Relaxed point defects in Ag2ZnSnTe4 (I-4)

Each is one defect in a periodic cell, named by the atoms that it adds and removes. Nearby atoms may have rearranged, and its site needn't be the most stable one. Unless it was free, the lattice is the bulk crystal's, which may come from another functional.

One Te vacancy (Ag16Sn8Te31Zn8), relaxed in HSE06+D3(BJ):
63
Lattice="-12.6573 0 0 -12.6573 -12.6573 0 6.3286 6.3286 12.228" pbc="T T T"
Ag -19.018 -6.433 0.014
Sn -9.964 -9.936 0.314
Te -8.13 -8.01 1.401
Te -7.957 -1.433 1.449
Te -14.284 -7.774 1.465
Te -17.33 -11.096 1.607
Te -17.388 -4.805 1.565
Te -10.976 -4.831 1.58
Te -1.662 -1.582 1.6
Ag -19.044 -9.388 2.937
Zn -9.34 -6.378 2.962
Zn -15.834 -6.343 3.026
Ag -12.712 -3.3 2.991
Ag -6.357 -3.077 2.966
Zn -3.184 -0.021 3.042
Ag -12.821 -9.274 3.162
Zn -9.22 -0.365 3.396
Te -1.553 1.471 4.447
Te -17.357 -7.885 4.485
Te -10.94 -7.842 4.475
Te -14.312 -4.851 4.547
Te -7.925 -4.785 4.465
Te -11.125 -1.609 4.506
Te -4.703 -1.53 4.525
Te -7.92 1.548 4.5
Ag -3.149 3.081 6.027
Sn -12.623 -6.369 6.09
Sn -18.944 -6.298 6.063
Ag -9.541 -3.25 6.09
Ag -15.847 -3.191 6.135
Sn -6.303 0.015 6.131
Ag -9.505 3.131 6.122
Sn -12.632 0.003 6.152
Te -14.176 -8.016 7.626
Te -20.495 -7.93 7.634
Te -7.871 -1.653 7.624
Te -11.181 -4.716 7.737
Te -4.809 -4.725 7.74
Te -14.197 -1.619 7.69
Te -4.776 1.635 7.722
Te 1.551 1.615 7.746
Ag -15.646 -6.275 9.12
Zn -6.256 -3.022 9.147
Zn -6.298 3.251 9.135
Ag -9.399 -6.264 9.151
Zn -12.745 -3.175 9.226
Ag -9.407 -0.014 9.181
Ag -3.11 0.028 9.223
Zn 0.012 3.207 9.167
Te -7.795 -4.595 10.621
Te -11.102 -1.645 10.594
Te -7.801 1.681 10.604
Te 1.605 4.714 10.591
Te -4.704 4.757 10.589
Te -14.283 -4.59 10.739
Te -4.645 -1.722 10.652
Te -1.482 1.675 10.667
Ag 6.128 6.144 12.034
Ag -12.561 -6.212 12.083
Ag -6.199 -0.009 12.075
Sn -9.5 -3.159 12.211
Sn -9.504 3.124 12.194
Sn -3.182 3.153 12.216
